Relaxed crystal structures

RbNaO2 (Pmmn), relaxed in r2SCAN:
{"group": "Pmmn", "origin": 1, "cell": {"a": 3.937, "b": 5.026, "c": 6.585}, "sites": [["Na", "2a", 0, 0, 0.9504], ["Rb", "2b", 0, 0.5, 0.621], ["O", "4e", 0, 0.3486, 0.2089]]}

RbNaO2 (Pnma), relaxed in r2SCAN:
{"group": "Pnma", "cell": {"a": 6.876, "b": 5.278, "c": 7.135}, "sites": [["Rb", "4c", 0.0281, 0.25, 0.1584], ["Na", "4c", 0.1119, 0.25, 0.6185], ["O", "8d", 0.2104, 0.6058, 0.3854]]}

RbNaO2 (P63/mmc), relaxed in r2SCAN:
{"group": "P6_3/mmc", "cell": {"a": 3.849, "c": 10.433}, "sites": [["Rb", "2a", 0, 0, 0], ["Na", "2c", "1/3", "2/3", 0.25], ["O", "4f", "1/3", "2/3", 0.6767]]}

CsNaO2 (Pmmn), relaxed in r2SCAN:
{"group": "Pmmn", "origin": 1, "cell": {"a": 4.054, "b": 5.308, "c": 6.707}, "sites": [["Na", "2a", 0, 0, 0.9486], ["Cs", "2b", 0, 0.5, 0.6299], ["O", "4e", 0, 0.3569, 0.1956]]}

Na2Ba(O2)2 (C2/m), relaxed in r2SCAN:
{"group": "C2/m", "cell": {"a": 7.979, "b": 3.711, "c": 7.068, "beta": 100.72}, "sites": [["Ba", "2a", 0, 0, 0], ["Na", "4i", 0.3223, 0, 0.3611], ["O", "4i", 0.7273, 0, 0.175], ["O", "4i", 0.6002, 0, 0.3063]]}

RaBa2(O2)3 (I4/mmm), relaxed in r2SCAN:
{"group": "I4/mmm", "cell": {"a": 3.86, "c": 20.682}, "sites": [["Ra", "2a", 0, 0, 0], ["Ba", "4e", 0, 0, 0.3325], ["O", "4e", 0, 0, 0.1323], ["O", "4e", 0, 0, 0.2039], ["O", "4e", 0, 0, 0.464]]}

BaO2 (I4/mmm), relaxed in PBE:
{"group": "I4/mmm", "cell": {"a": 3.836, "c": 6.923}, "sites": [["Ba", "2a", 0, 0, 0], ["O", "4e", 0, 0, 0.3923]]}
